Relaxed crystal structures

Y2NiAlGe5 (Amm2), relaxed in r2SCAN:
{"group": "Amm2", "cell": {"a": 4.026, "b": 3.951, "c": 21.737}, "sites": [["Y", "2a", 0, 0, 0], ["Y", "2a", 0, 0, 0.3357], ["Ni", "2b", 0.5, 0, 0.557], ["Al", "2a", 0, 0, 0.6174], ["Ge", "2a", 0, 0, 0.7316], ["Ge", "2b", 0.5, 0, 0.1118], ["Ge", "2b", 0.5, 0, 0.2282], ["Ge", "2b", 0.5, 0, 0.4519], ["Ge", "2b", 0.5, 0, 0.8804]]}

Y2NiGaSn5 (Amm2), relaxed in r2SCAN:
{"group": "Amm2", "cell": {"a": 4.292, "b": 4.32, "c": 23.109}, "sites": [["Y", "2a", 0, 0, 0], ["Y", "2a", 0, 0, 0.335], ["Ni", "2b", 0.5, 0, 0.5551], ["Ga", "2a", 0, 0, 0.6035], ["Sn", "2a", 0, 0, 0.7227], ["Sn", "2b", 0.5, 0, 0.1092], ["Sn", "2b", 0.5, 0, 0.2331], ["Sn", "2b", 0.5, 0, 0.4496], ["Sn", "2b", 0.5, 0, 0.8674]]}

Y2NiInGe5 (Amm2), relaxed in r2SCAN:
{"group": "Amm2", "cell": {"a": 4.125, "b": 3.981, "c": 22.035}, "sites": [["Y", "2a", 0, 0, 0], ["Y", "2a", 0, 0, 0.3408], ["Ni", "2b", 0.5, 0, 0.5561], ["In", "2a", 0, 0, 0.6245], ["Ge", "2a", 0, 0, 0.7421], ["Ge", "2b", 0.5, 0, 0.111], ["Ge", "2b", 0.5, 0, 0.2301], ["Ge", "2b", 0.5, 0, 0.4535], ["Ge", "2b", 0.5, 0, 0.8826]]}

Y2NiGaSi5 (Amm2), relaxed in r2SCAN:
{"group": "Amm2", "cell": {"a": 3.965, "b": 3.816, "c": 21.377}, "sites": [["Y", "2a", 0, 0, 0], ["Y", "2a", 0, 0, 0.3353], ["Ni", "2b", 0.5, 0, 0.5562], ["Ga", "2a", 0, 0, 0.6184], ["Si", "2a", 0, 0, 0.7305], ["Si", "2b", 0.5, 0, 0.1129], ["Si", "2b", 0.5, 0, 0.2254], ["Si", "2b", 0.5, 0, 0.4512], ["Si", "2b", 0.5, 0, 0.8854]]}

Y2NiInSn5 (Amm2), relaxed in r2SCAN:
{"group": "Amm2", "cell": {"a": 4.382, "b": 4.351, "c": 23.32}, "sites": [["Y", "2a", 0, 0, 0], ["Y", "2a", 0, 0, 0.3397], ["Ni", "2b", 0.5, 0, 0.5554], ["In", "2a", 0, 0, 0.6132], ["Sn", "2a", 0, 0, 0.7358], ["Sn", "2b", 0.5, 0, 0.1091], ["Sn", "2b", 0.5, 0, 0.2351], ["Sn", "2b", 0.5, 0, 0.4517], ["Sn", "2b", 0.5, 0, 0.8702]]}

Y2NiGaSn5 (Amm2), relaxed in PBEsol:
{"group": "Amm2", "cell": {"a": 4.251, "b": 4.288, "c": 22.815}, "sites": [["Y", "2a", 0, 0, 0], ["Y", "2a", 0, 0, 0.3372], ["Ni", "2b", 0.5, 0, 0.5554], ["Ga", "2a", 0, 0, 0.6041], ["Sn", "2a", 0, 0, 0.7249], ["Sn", "2b", 0.5, 0, 0.1108], ["Sn", "2b", 0.5, 0, 0.2358], ["Sn", "2b", 0.5, 0, 0.4492], ["Sn", "2b", 0.5, 0, 0.8652]]}
